Relaxed structures from a DFT study of F on O's site in amorphous Ga2O3

They can include metastable forms and reference structures, such as a clean host or a free molecule. Learned potentials proposed many of the starting structures, and made any amorphous part.

A periodic cell (1 F, 72 Ga and 107 O atoms, charge +1), relaxed in r2SCAN:
180
Lattice="12.9124 0 0 0 12.9124 0 0 0 12.9124" pbc="T T T"
Ga 4.453 5.106 0.037
Ga 10.267 6.527 0.02
O 4.12 6.942 0.241
O 4.308 3.228 0.397
Ga 7.737 1.967 0.618
Ga 0.338 3.309 0.668
O 0.452 8.829 0.753
O 11.375 3.368 0.913
O 0.977 1.636 0.953
O 7.443 10.247 0.971
Ga 8.226 11.892 0.964
O 9.243 5.147 1.079
O 7.01 0.335 1.174
Ga 0.934 10.537 1.236
O 2.75 10.973 1.241
Ga 0.442 6.425 1.346
Ga 7.441 5.059 1.381
O 11.494 6.244 1.381
Ga 10.874 0.37 1.539
O 0.202 12.223 1.573
O 9.307 1.471 1.698
O 6.9 3.308 1.71
O 1.088 4.644 1.693
Ga 4.152 9.851 1.706
O 9.949 11.651 1.718
Ga 3.672 12.574 1.699
O 4.391 5.131 2.026
Ga 5.047 3.196 2.113
Ga 4.736 7.101 2.143
O 5.635 8.794 2.144
Ga 10.674 4.582 2.217
O 4.789 1.266 2.303
O 3.168 8.316 2.282
O 6.821 6.438 2.387
O 5.04 11.468 2.405
Ga 0.744 0.813 2.703
Ga 6.319 0.103 2.897
Ga 6.887 9.916 2.939
O 11.734 1.024 2.998
O 2.555 0.198 3.067
O 0.512 7.112 3.088
O 0.987 10.121 3.185
O 7.71 11.661 3.204
Ga 1.75 8.466 3.389
Ga 9.479 10.959 3.411
Ga 8.98 1.871 3.493
O 9.544 3.614 3.46
Ga 0.806 4.257 3.496
O 11.97 4.842 3.617
O 8.639 9.315 3.62
O 1.21 2.491 3.708
O 4.306 3.229 3.839
O 7.232 1.508 3.932
Ga 3.788 1.373 4.008
O 9.792 6.326 3.984
O 4.705 6.702 4.043
Ga 11.767 6.745 4.023
Ga 3.872 5.028 4.153
Ga 6.524 6.436 4.186
O 11.141 8.511 4.367
O 2.049 5.213 4.49
Ga 1.508 11.319 4.503
O 10.883 11.298 4.542
O 5.282 0.144 4.589
O 0.55 12.884 4.608
Ga 9.061 4.804 4.744
O 5.994 10.074 4.737
Ga 11.563 0.25 4.767
O 7.204 4.819 4.779
Ga 9.263 7.958 4.79
O 9.768 0.885 4.867
O 3.16 10.62 4.997
O 2.145 8.059 5.183
Ga 4.795 11.395 5.19
O 7.357 7.619 5.296
Ga 1.168 1.778 5.452
Ga 11.717 9.865 5.452
O 2.91 1.098 5.599
Ga 6.59 1.17 5.677
O 12.228 1.837 5.734
O 12.484 6.409 5.803
Ga 1.418 6.488 5.77
O 4.734 4.976 5.936
O 0.496 10.459 5.852
Ga 6.189 3.855 6.063
Ga 6.35 8.914 6.135
O 5.25 2.25 6.426
O 7.698 2.752 6.36
O 9.852 4.533 6.399
Ga 2.916 9.259 6.429
O 9.846 7.356 6.496
Ga 9.425 0.46 6.627
O 7.662 12.895 6.65
O 1.735 2.916 6.856
O 4.624 8.592 6.905
O 10.985 12.468 6.939
Ga 11.178 5.731 6.971
O 5.088 11.89 6.999
Ga 3.466 2.047 7.181
Ga 11.831 2.504 7.34
O 2.151 5.703 7.252
O 11.678 9.398 7.309
O 7.477 9.87 7.256
Ga 8.798 3.531 7.546
Ga 3.928 5.32 7.519
F 7.155 5.037 7.606
O 2.482 10.671 7.627
Ga 6.773 11.544 7.639
O 9.977 1.98 7.746
O 12.257 4.26 7.659
Ga 0.613 10.065 7.691
O 1.518 8.386 7.755
Ga 1.201 4.289 8.049
Ga 10.459 8.197 7.982
O 3.853 3.646 8.312
O 3.189 0.633 8.367
Ga 3.82 11.593 8.478
Ga 11.812 12.67 8.554
O 12.56 1.473 8.687
O 4.794 6.337 8.729
O 10.785 6.4 8.691
Ga 4.893 8.529 8.816
O 6.681 7.991 8.927
O 0.032 11.294 9.033
Ga 6.556 6.026 9.14
O 5.114 10.346 9.134
Ga 7.787 9.532 9.231
O 7.719 11.549 9.197
O 9.039 3.801 9.349
O 9.544 8.849 9.37
Ga 1.787 7.775 9.463
Ga 9.816 1.787 9.7
O 1.448 3.49 9.654
O 1.185 6.103 9.688
O 10.484 0.013 9.838
O 7.998 1.382 9.914
Ga 9.723 5.495 9.905
Ga 2.631 0.795 10.119
Ga 4.252 3.724 10.095
O 6.101 4.127 10.061
O 3.502 8.217 10.154
O 8.005 6.133 10.282
O 3.242 11.946 10.314
Ga 0.084 2.457 10.39
O 0.659 8.883 10.524
O 3.914 2.011 10.723
Ga 7.508 12.593 10.71
O 11.123 2.587 10.751
Ga 7.334 2.954 10.786
Ga 0.001 10.593 10.758
O 1.024 0.966 11.04
Ga 1.525 5.059 11.134
O 8.166 9.841 11.117
O 3.437 4.885 11.318
Ga 9.828 8.977 11.277
O 11.085 10.506 11.302
O 10.47 5.229 11.543
Ga 10.472 12.212 11.548
O 6.131 8.175 11.627
O 6.147 11.665 11.58
Ga 4.303 11.536 11.718
O 0.395 3.755 11.844
O 11.201 7.829 11.825
Ga 4.281 8.161 11.831
Ga 7.33 6.823 11.907
O 6.459 1.8 12.002
Ga 0.088 8.04 12.072
O 8.758 12.48 12.114
O 8.665 2.962 12.172
Ga 10.429 3.517 12.235
O 0.824 11.338 12.165
Ga 6.689 9.9 12.25
Ga 4.677 1.71 12.378
O 0.984 6.457 12.473
O 8.832 7.629 12.533
O 4.524 9.884 12.59
Ga 0.463 0.167 12.733
O 11.456 0.399 12.671
O 6.444 5.4 12.71
O 3.885 0.114 12.809

A periodic cell (1 F, 72 Ga and 107 O atoms, charge +1), relaxed in HSE06:
180
Lattice="12.9124 0 0 0 12.9124 0 0 0 12.9124" pbc="T T T"
Ga 4.456 5.123 0.019
Ga 10.275 6.527 0.013
O 4.124 6.964 0.212
O 4.296 3.24 0.388
Ga 7.731 1.978 0.636
Ga 0.327 3.316 0.664
O 0.449 8.864 0.749
O 11.367 3.387 0.904
O 0.948 1.644 0.95
O 7.452 10.247 0.973
Ga 8.232 11.889 0.982
O 9.236 5.156 1.079
O 7.031 0.337 1.183
Ga 0.947 10.55 1.241
O 2.759 10.98 1.259
Ga 7.433 5.074 1.369
O 11.482 6.243 1.385
Ga 0.425 6.397 1.361
Ga 10.864 0.373 1.546
O 0.216 12.227 1.572
O 9.305 1.474 1.717
O 6.893 3.327 1.709
O 1.069 4.63 1.712
Ga 4.157 9.852 1.702
O 9.952 11.652 1.734
Ga 3.686 12.581 1.698
O 4.407 5.15 1.978
Ga 5.038 3.222 2.096
Ga 4.732 7.096 2.134
O 5.632 8.793 2.149
Ga 10.659 4.586 2.217
O 4.817 1.286 2.296
O 3.178 8.315 2.29
O 6.822 6.438 2.392
O 5.044 11.474 2.402
Ga 0.744 0.812 2.696
Ga 6.327 0.114 2.897
Ga 6.885 9.916 2.936
O 2.568 0.261 3.027
O 11.732 1.003 3.003
O 0.502 7.114 3.084
O 0.995 10.108 3.188
O 7.713 11.655 3.196
Ga 1.751 8.453 3.384
Ga 9.477 10.949 3.416
Ga 8.988 1.863 3.514
O 9.541 3.61 3.469
Ga 0.787 4.253 3.511
O 11.957 4.852 3.614
O 8.633 9.315 3.631
O 1.167 2.49 3.722
O 4.273 3.25 3.81
Ga 3.8 1.386 3.99
O 7.246 1.493 3.955
O 9.784 6.322 3.989
O 4.699 6.669 4.035
Ga 11.759 6.748 4.026
Ga 3.852 5.022 4.199
Ga 6.516 6.424 4.182
O 11.13 8.507 4.378
O 2.029 5.215 4.502
Ga 1.488 11.287 4.518
O 5.28 0.15 4.569
O 10.872 11.289 4.558
O 0.559 12.861 4.583
Ga 9.049 4.802 4.741
O 5.982 10.082 4.725
Ga 11.561 0.233 4.759
O 7.194 4.816 4.792
Ga 9.253 7.949 4.789
O 9.771 0.874 4.889
O 3.152 10.624 5.003
O 2.135 8.057 5.189
Ga 4.787 11.406 5.168
O 7.343 7.618 5.282
Ga 1.17 1.739 5.44
Ga 11.701 9.855 5.468
O 2.918 1.092 5.578
Ga 6.582 1.147 5.694
O 12.241 1.764 5.762
O 12.474 6.407 5.805
Ga 1.405 6.492 5.784
O 0.478 10.451 5.862
O 4.716 4.963 5.958
Ga 6.182 3.852 6.073
Ga 6.351 8.924 6.111
O 5.236 2.248 6.401
O 7.67 2.744 6.391
O 9.833 4.521 6.393
Ga 2.915 9.263 6.43
O 9.839 7.349 6.492
Ga 9.401 0.413 6.638
O 7.634 12.875 6.681
O 1.742 2.879 6.836
O 4.629 8.613 6.901
Ga 11.17 5.703 6.957
O 5.068 11.944 6.959
O 10.951 12.43 6.976
Ga 3.471 2.034 7.165
O 7.464 9.866 7.247
Ga 11.808 2.463 7.34
O 2.129 5.679 7.257
O 11.686 9.373 7.313
Ga 8.801 3.508 7.544
Ga 3.909 5.311 7.542
O 12.251 4.222 7.603
F 7.148 5.048 7.605
O 2.479 10.678 7.623
Ga 0.611 10.063 7.696
Ga 6.7 11.504 7.682
O 9.965 1.954 7.751
O 1.54 8.402 7.769
Ga 1.189 4.235 7.994
Ga 10.474 8.168 7.976
O 3.837 3.632 8.318
O 3.175 0.642 8.37
Ga 3.802 11.644 8.437
Ga 11.794 12.656 8.572
O 12.538 1.462 8.7
O 4.798 6.336 8.721
O 10.779 6.368 8.674
Ga 4.922 8.601 8.797
O 6.678 8.019 8.951
O 5.17 10.435 9.027
O 0.024 11.283 9.036
Ga 6.553 6.049 9.12
Ga 7.834 9.532 9.217
O 7.753 11.53 9.181
O 9.046 3.789 9.339
O 9.57 8.826 9.366
Ga 1.83 7.824 9.484
O 1.395 3.538 9.638
Ga 9.817 1.782 9.71
O 1.219 6.178 9.741
O 10.486 0.012 9.865
O 8.006 1.364 9.945
Ga 9.71 5.481 9.894
Ga 2.638 0.788 10.133
Ga 4.264 3.716 10.094
O 6.105 4.1 10.061
O 3.56 8.29 10.132
O 7.995 6.135 10.26
O 3.279 11.953 10.305
Ga 0.08 2.469 10.393
O 0.702 8.907 10.559
O 3.911 2.009 10.727
Ga 7.549 12.553 10.7
O 11.12 2.59 10.76
Ga 7.32 2.929 10.803
Ga 0.019 10.601 10.768
O 1.033 0.989 11.04
Ga 1.53 5.074 11.129
O 8.203 9.839 11.107
O 3.441 4.877 11.308
Ga 9.858 8.972 11.272
O 11.105 10.504 11.303
O 10.448 5.229 11.536
O 6.157 8.2 11.641
O 6.168 11.645 11.557
Ga 10.482 12.199 11.566
Ga 4.327 11.55 11.721
O 0.414 3.764 11.845
O 11.224 7.825 11.829
Ga 4.311 8.191 11.824
Ga 7.344 6.833 11.889
O 6.449 1.817 12.035
Ga 0.109 8.042 12.087
O 8.768 12.448 12.124
O 8.659 2.957 12.179
Ga 10.415 3.523 12.234
Ga 6.733 9.906 12.244
O 0.839 11.371 12.157
Ga 4.669 1.723 12.385
O 0.98 6.458 12.507
O 8.85 7.626 12.51
O 4.523 9.901 12.59
Ga 0.458 0.179 12.736
O 11.453 0.389 12.685
O 6.451 5.425 12.697
O 3.907 0.114 12.81

A periodic cell (1 F, 72 Ga and 107 O atoms, charge -1), relaxed in r2SCAN:
180
Lattice="12.9124 0 0 0 12.9124 0 0 0 12.9124" pbc="T T T"
O 4.777 3.231 0.224
O 4.335 6.639 0.189
Ga 0.274 3.331 0.642
O 0.419 8.819 0.74
O 0.925 1.654 0.939
Ga 7.913 2.1 0.911
O 11.315 3.378 0.882
O 7.046 0.504 1.145
O 9.314 5.198 1.124
O 7.53 10.311 1.126
Ga 8.264 12.005 1.112
Ga 3.797 9.356 1.215
Ga 0.898 10.525 1.249
O 11.568 6.23 1.261
Ga 0.509 6.477 1.325
O 2.757 10.817 1.426
Ga 7.524 5.166 1.456
Ga 10.963 0.298 1.613
O 0.205 12.226 1.622
O 1.062 4.647 1.667
Ga 3.746 12.396 1.683
O 9.405 1.446 1.843
O 9.997 11.63 1.784
O 6.996 3.415 1.87
O 5.367 8.856 2.033
Ga 5.063 3.279 2.098
Ga 4.733 6.892 2.063
O 2.93 7.917 2.051
O 4.77 1.337 2.217
Ga 10.742 4.638 2.219
O 4.319 5.002 2.317
O 6.758 6.508 2.41
O 5.239 11.619 2.475
Ga 0.811 0.847 2.708
Ga 6.515 10.178 2.812
Ga 6.321 0.251 2.884
O 2.614 0.16 3.024
O 11.806 1.057 3.032
O 0.483 7.088 3.097
O 0.972 10.053 3.196
O 7.746 11.792 3.188
Ga 1.762 8.395 3.369
O 9.6 3.664 3.487
Ga 0.868 4.304 3.486
Ga 9.428 10.96 3.471
Ga 9.06 1.928 3.615
O 12.01 4.854 3.634
O 1.291 2.519 3.701
O 8.601 9.374 3.762
O 7.283 1.555 3.916
Ga 3.8 1.396 3.964
O 4.453 3.148 3.971
O 9.837 6.374 3.97
O 4.677 6.8 4.059
Ga 11.809 6.753 4.101
Ga 3.933 5.006 4.196
Ga 6.474 6.536 4.237
O 11.194 8.521 4.376
O 2.083 5.214 4.542
Ga 1.508 11.31 4.451
O 10.907 11.327 4.542
O 5.301 0.249 4.636
O 0.61 12.896 4.599
O 5.959 10.183 4.723
Ga 11.628 0.252 4.785
O 7.254 4.936 4.788
Ga 9.102 4.869 4.76
Ga 9.279 8.009 4.787
O 9.842 0.89 4.907
O 3.163 10.694 5.002
O 2.201 8.065 5.155
Ga 4.778 11.508 5.221
O 7.324 7.671 5.389
Ga 11.727 9.893 5.437
Ga 1.233 1.834 5.463
O 2.958 1.123 5.611
Ga 6.642 1.257 5.663
O 12.303 1.839 5.758
O 0.512 10.471 5.839
O 12.574 6.423 5.86
Ga 1.538 6.488 5.855
O 4.78 4.981 5.956
Ga 6.266 3.899 6.056
Ga 6.373 9.047 6.114
O 7.846 2.76 6.164
O 9.935 4.564 6.395
Ga 2.877 9.325 6.375
O 9.842 7.378 6.463
O 5.377 2.284 6.589
O 7.697 0.047 6.66
Ga 9.477 0.498 6.656
O 1.804 3.008 6.824
O 4.619 8.813 6.942
Ga 11.278 5.713 7.026
O 11.009 12.46 6.967
O 5.045 11.898 7.065
Ga 3.526 2.149 7.154
Ga 11.884 2.556 7.344
O 2.39 5.788 7.331
O 11.649 9.444 7.3
O 7.418 10.008 7.317
Ga 8.796 3.563 7.498
F 7.164 4.742 7.607
O 2.445 10.673 7.641
O 10.027 2.008 7.712
O 12.376 4.287 7.691
Ga 4.275 5.478 7.669
O 1.445 8.388 7.668
Ga 0.569 10.08 7.685
Ga 6.77 11.716 7.674
Ga 10.436 8.211 7.942
Ga 1.367 4.364 8.105
O 3.871 3.714 8.32
O 3.132 0.759 8.409
Ga 3.626 11.81 8.463
Ga 11.802 12.696 8.596
O 12.543 1.501 8.701
O 10.806 6.453 8.685
Ga 4.728 8.986 8.816
O 0.044 11.322 9.037
Ga 6.166 6.357 9.102
O 6.423 8.309 9.077
O 9.156 3.817 9.27
Ga 1.761 7.708 9.339
O 9.497 8.894 9.303
Ga 7.773 9.661 9.292
O 7.473 11.624 9.344
O 4.806 10.675 9.452
O 1.477 3.384 9.643
O 1.133 6.033 9.636
Ga 9.803 1.842 9.669
O 10.462 0.031 9.845
O 8.04 1.398 9.847
Ga 9.595 5.547 9.806
O 7.907 6.274 9.945
O 3.523 8.033 9.869
Ga 4.012 3.483 10.11
Ga 2.416 0.788 10.166
O 2.884 11.937 10.31
Ga 0.009 2.51 10.398
O 5.818 3.813 10.532
O 0.725 8.895 10.468
O 11.065 2.569 10.814
O 5.43 6.36 10.804
Ga 0.061 10.613 10.759
O 3.617 1.908 10.931
Ga 7.162 2.672 10.868
Ga 7.255 12.639 10.93
O 0.798 0.942 11.051
O 8.319 9.945 11.134
Ga 1.51 5.093 11.174
Ga 9.901 8.945 11.202
O 3.321 4.755 11.254
O 11.126 10.511 11.257
Ga 4.192 11.212 11.419
O 10.295 5.21 11.479
Ga 10.383 12.181 11.534
O 6.262 1.199 11.588
Ga 4.477 7.806 11.624
Ga 7.284 6.831 11.672
O 11.283 7.792 11.725
O 0.325 3.814 11.819
O 6.024 11.404 11.771
Ga 0.148 8.061 12.022
O 6.245 8.338 12.008
O 8.533 2.843 12.241
Ga 10.3 3.532 12.229
Ga 4.982 5.011 12.224
O 3.855 9.519 12.247
O 0.806 11.314 12.243
O 8.692 12.442 12.174
O 8.884 7.597 12.31
Ga 4.649 1.511 12.436
O 1.062 6.503 12.442
Ga 6.963 9.918 12.375
Ga 0.395 0.16 12.749
O 11.396 0.321 12.71
O 6.829 5.343 12.691
O 3.849 12.8 12.794
Ga 10.293 6.523 12.851

A periodic cell (1 F, 72 Ga and 107 O atoms, charge -1), relaxed in HSE06:
180
Lattice="12.9124 0 0 0 12.9124 0 0 0 12.9124" pbc="T T T"
O 4.775 3.235 0.218
O 4.335 6.652 0.19
Ga 0.263 3.331 0.636
O 0.42 8.843 0.737
O 0.899 1.657 0.934
Ga 7.928 2.11 0.926
O 11.306 3.399 0.872
O 9.303 5.218 1.135
O 7.523 10.309 1.12
Ga 8.262 11.993 1.108
O 7.08 0.509 1.152
Ga 3.799 9.361 1.219
Ga 0.909 10.535 1.246
O 11.554 6.232 1.262
Ga 0.491 6.447 1.331
O 2.766 10.827 1.421
Ga 7.515 5.176 1.453
Ga 10.954 0.304 1.612
O 0.219 12.227 1.613
O 1.046 4.633 1.675
Ga 3.754 12.407 1.671
O 9.99 11.642 1.794
O 9.42 1.468 1.855
O 6.998 3.424 1.864
O 5.366 8.864 2.036
Ga 5.068 3.282 2.09
Ga 4.732 6.896 2.067
O 2.943 7.929 2.063
O 4.81 1.346 2.216
Ga 10.73 4.647 2.216
O 4.328 5.005 2.31
O 6.747 6.505 2.417
O 5.242 11.633 2.464
Ga 0.818 0.842 2.698
Ga 6.499 10.192 2.805
Ga 6.332 0.254 2.88
O 2.632 0.215 2.984
O 11.812 1.038 3.027
O 0.479 7.087 3.088
O 0.99 10.048 3.194
O 7.741 11.778 3.185
Ga 1.76 8.387 3.366
O 9.599 3.673 3.495
Ga 0.853 4.296 3.492
Ga 9.426 10.959 3.473
Ga 9.071 1.934 3.628
O 12.004 4.864 3.626
O 1.256 2.517 3.71
O 8.616 9.378 3.777
O 7.3 1.544 3.923
O 4.429 3.152 3.949
Ga 3.817 1.395 3.953
O 9.839 6.381 3.975
O 4.673 6.787 4.058
Ga 11.808 6.758 4.103
Ga 3.928 5.002 4.184
Ga 6.467 6.535 4.241
O 11.201 8.521 4.39
O 2.077 5.211 4.533
Ga 1.492 11.28 4.472
O 5.309 0.246 4.633
O 10.898 11.329 4.555
O 0.624 12.877 4.572
O 5.947 10.19 4.72
Ga 11.637 0.242 4.766
O 7.256 4.945 4.8
Ga 9.101 4.88 4.76
Ga 9.281 8.01 4.789
O 9.859 0.898 4.914
O 3.158 10.7 5.014
O 2.186 8.067 5.163
Ga 4.773 11.514 5.23
O 7.311 7.681 5.379
Ga 1.244 1.811 5.454
Ga 11.709 9.892 5.456
O 2.968 1.12 5.597
Ga 6.647 1.256 5.662
O 12.324 1.779 5.785
Ga 1.535 6.479 5.846
O 0.493 10.468 5.85
O 4.778 4.974 5.949
O 12.572 6.415 5.859
Ga 6.27 3.903 6.063
Ga 6.368 9.056 6.106
O 7.841 2.761 6.171
O 9.929 4.571 6.392
Ga 2.875 9.324 6.384
O 9.835 7.389 6.461
O 5.376 2.285 6.571
O 7.7 0.052 6.665
Ga 9.482 0.493 6.655
O 1.809 2.979 6.82
O 4.617 8.82 6.944
Ga 11.284 5.698 7.024
O 10.983 12.435 6.998
Ga 3.532 2.133 7.15
O 5.051 11.902 7.067
Ga 11.89 2.531 7.347
O 2.375 5.768 7.321
O 11.651 9.431 7.309
O 7.406 10.011 7.317
Ga 8.803 3.562 7.491
F 7.163 4.734 7.61
O 2.438 10.688 7.631
O 10.031 2.005 7.71
O 12.383 4.266 7.659
Ga 4.264 5.464 7.659
O 1.462 8.406 7.691
Ga 0.568 10.08 7.692
Ga 6.774 11.719 7.672
Ga 10.434 8.202 7.942
Ga 1.37 4.335 8.078
O 3.866 3.704 8.319
O 3.136 0.754 8.409
Ga 3.625 11.807 8.461
Ga 11.793 12.686 8.607
O 12.533 1.491 8.714
O 10.796 6.44 8.672
Ga 4.736 8.986 8.815
O 0.033 11.31 9.044
Ga 6.159 6.359 9.107
O 6.426 8.308 9.073
O 9.17 3.817 9.257
O 9.495 8.885 9.301
Ga 7.775 9.66 9.286
O 7.468 11.622 9.342
Ga 1.767 7.728 9.364
O 4.799 10.674 9.444
O 1.452 3.41 9.639
Ga 9.81 1.843 9.666
O 1.143 6.063 9.654
Ga 9.586 5.543 9.801
O 10.467 0.037 9.861
O 8.053 1.401 9.862
O 7.9 6.266 9.946
O 3.533 8.048 9.878
Ga 4.031 3.491 10.108
Ga 2.429 0.786 10.171
O 2.903 11.944 10.313
Ga 0.011 2.512 10.401
O 5.83 3.805 10.53
O 0.723 8.896 10.492
O 11.066 2.576 10.812
O 5.423 6.359 10.806
Ga 0.05 10.606 10.767
O 3.63 1.913 10.915
Ga 7.166 2.664 10.88
Ga 7.259 12.634 10.93
O 0.816 0.958 11.056
O 8.318 9.936 11.124
Ga 1.509 5.095 11.165
Ga 9.899 8.941 11.198
O 3.32 4.747 11.254
O 11.118 10.51 11.256
Ga 4.201 11.211 11.417
O 10.279 5.215 11.478
Ga 10.38 12.177 11.538
O 6.268 1.193 11.589
Ga 4.483 7.813 11.626
Ga 7.281 6.829 11.668
O 11.278 7.799 11.74
O 0.332 3.815 11.819
O 6.029 11.398 11.761
Ga 0.143 8.057 12.041
O 6.25 8.338 11.996
Ga 10.298 3.537 12.22
Ga 4.97 5.022 12.233
O 0.798 11.328 12.231
O 8.691 12.422 12.172
O 8.533 2.849 12.251
O 8.881 7.595 12.299
O 3.871 9.526 12.254
Ga 4.654 1.52 12.423
Ga 6.968 9.915 12.366
O 1.047 6.496 12.459
Ga 0.388 0.163 12.745
O 11.391 0.312 12.715
O 6.815 5.355 12.695
O 3.867 12.811 12.79
Ga 10.284 6.526 12.85

A periodic cell (72 Ga and 108 O atoms), relaxed in r2SCAN:
180
Lattice="12.9124 0 0 0 12.9124 0 0 0 12.9124" pbc="T T T"
Ga 10.371 6.548 0.079
O 4.418 6.559 0.078
O 4.753 3.175 0.178
Ga 0.312 3.287 0.781
O 0.405 8.823 0.847
Ga 7.923 2.065 0.927
O 0.963 1.596 0.989
O 11.358 3.368 0.987
O 7.535 10.285 1.129
Ga 8.27 11.981 1.118
O 7.051 0.478 1.155
O 9.352 5.143 1.157
Ga 3.792 9.281 1.173
Ga 0.935 10.515 1.292
O 2.809 10.786 1.35
Ga 7.547 5.101 1.46
O 11.591 6.262 1.45
Ga 0.555 6.417 1.465
Ga 10.981 0.257 1.648
O 0.177 12.182 1.672
Ga 3.79 12.377 1.673
O 6.962 3.374 1.839
O 1.103 4.605 1.805
O 10.005 11.6 1.773
O 9.426 1.437 1.853
Ga 5.019 3.215 2.045
Ga 4.804 6.856 1.983
O 5.394 8.815 1.959
O 2.949 7.854 2.052
O 4.737 1.243 2.212
O 4.369 4.992 2.235
Ga 10.743 4.599 2.331
O 6.806 6.471 2.396
O 5.256 11.588 2.526
Ga 0.787 0.801 2.745
Ga 6.528 10.147 2.798
Ga 6.354 0.247 2.914
O 2.588 0.018 3.064
O 11.786 1.039 3.077
O 0.57 7.031 3.224
O 1.096 10.029 3.226
O 7.769 11.793 3.184
Ga 1.834 8.348 3.426
O 9.539 3.683 3.547
Ga 9.439 10.952 3.47
Ga 9.099 1.917 3.619
Ga 0.912 4.262 3.647
O 1.301 2.441 3.714
O 12.036 4.814 3.728
O 8.62 9.368 3.759
O 7.32 1.595 3.931
O 4.338 3.103 3.858
Ga 3.79 1.337 3.967
O 4.686 6.807 3.99
Ga 3.959 5.011 4.077
O 9.809 6.328 4.055
Ga 11.797 6.724 4.081
Ga 6.47 6.536 4.224
O 11.204 8.512 4.354
Ga 1.611 11.37 4.402
O 10.914 11.351 4.531
O 5.367 0.29 4.646
O 0.579 12.873 4.643
O 2.182 5.033 4.743
O 6.016 10.151 4.716
Ga 8.928 4.846 4.82
Ga 9.296 8 4.789
Ga 11.601 0.269 4.865
O 7.087 4.934 4.905
O 9.839 0.951 4.975
O 3.274 10.751 4.971
Ga 4.908 11.543 5.188
O 2.204 8.098 5.29
Ga 1.246 1.71 5.45
O 7.38 7.655 5.354
Ga 11.776 9.925 5.356
O 2.964 0.917 5.607
Ga 6.679 1.406 5.679
O 12.33 1.862 5.812
O 0.582 10.471 5.804
O 4.549 4.957 5.941
O 12.412 6.495 5.897
Ga 6.506 9.048 6.115
Ga 3.147 9.392 6.223
O 7.714 2.896 6.371
Ga 6.098 4.064 6.426
Ga 1.167 7.033 6.379
O 9.747 4.636 6.466
O 9.82 7.445 6.538
O 5.303 2.268 6.564
Ga 2.939 4.44 6.633
O 7.689 0.127 6.686
Ga 9.464 0.61 6.737
O 1.903 2.914 6.723
O 4.755 8.737 6.888
Ga 11.03 5.838 6.982
O 11.01 12.538 6.977
O 5.073 11.81 7.076
Ga 3.56 1.853 7.197
O 11.634 9.556 7.225
O 7.511 10.042 7.319
Ga 11.846 2.583 7.382
O 1.938 5.749 7.45
Ga 0.568 10.082 7.634
Ga 8.6 3.788 7.691
O 12.133 4.363 7.743
O 2.516 10.352 7.695
Ga 6.824 11.743 7.67
O 10.004 2.103 7.771
O 6.98 4.961 7.88
O 1.041 8.232 7.851
Ga 10.505 8.319 7.966
O 3.838 3.546 8.19
O 3.066 0.505 8.396
Ga 3.677 11.591 8.486
Ga 0.784 4.841 8.595
Ga 11.832 12.715 8.603
O 12.556 1.529 8.729
O 10.918 6.556 8.726
Ga 4.843 8.8 8.767
O 6.58 8.152 8.893
O 0.09 11.314 9.029
Ga 6.693 6.241 9.176
O 9.6 8.992 9.34
Ga 7.838 9.65 9.277
O 9.237 3.917 9.403
O 4.878 10.479 9.447
O 7.487 11.614 9.358
Ga 1.739 7.775 9.492
O 1.343 3.503 9.642
Ga 9.852 1.898 9.698
O 3.549 7.921 9.792
O 10.505 0.058 9.867
O 8.091 1.431 9.854
Ga 9.878 5.584 9.944
O 0.969 6.155 9.943
Ga 3.961 3.495 9.97
Ga 2.447 0.62 10.188
O 8.251 6.419 10.18
O 2.927 11.77 10.316
Ga 0.041 2.47 10.47
O 5.78 3.731 10.57
O 5.507 6.272 10.574
O 0.809 8.936 10.63
O 3.598 1.881 10.808
Ga 0.09 10.641 10.784
Ga 7.182 2.639 10.895
O 11.107 2.583 10.894
Ga 7.266 12.597 10.944
O 0.838 0.884 11.059
O 8.32 9.883 11.142
O 3.347 4.755 11.177
Ga 9.957 8.975 11.267
O 11.159 10.534 11.293
Ga 1.563 5.082 11.393
Ga 4.558 7.692 11.514
Ga 4.215 11.107 11.463
Ga 10.408 12.211 11.55
O 6.266 1.149 11.56
O 10.499 5.22 11.628
Ga 7.477 6.867 11.841
O 11.324 7.785 11.767
O 6.031 11.347 11.785
O 6.304 8.277 11.903
O 0.447 3.729 11.952
Ga 5.078 4.927 12.089
Ga 0.175 8.06 12.143
O 3.894 9.389 12.206
O 8.702 12.411 12.177
Ga 4.62 1.488 12.333
O 8.554 2.836 12.274
Ga 10.331 3.523 12.336
O 0.836 11.319 12.276
Ga 6.969 9.866 12.387
O 1.094 6.494 12.598
O 8.979 7.687 12.567
O 11.417 0.331 12.742
O 6.895 5.329 12.662
Ga 0.408 0.142 12.788
O 3.849 12.774 12.759
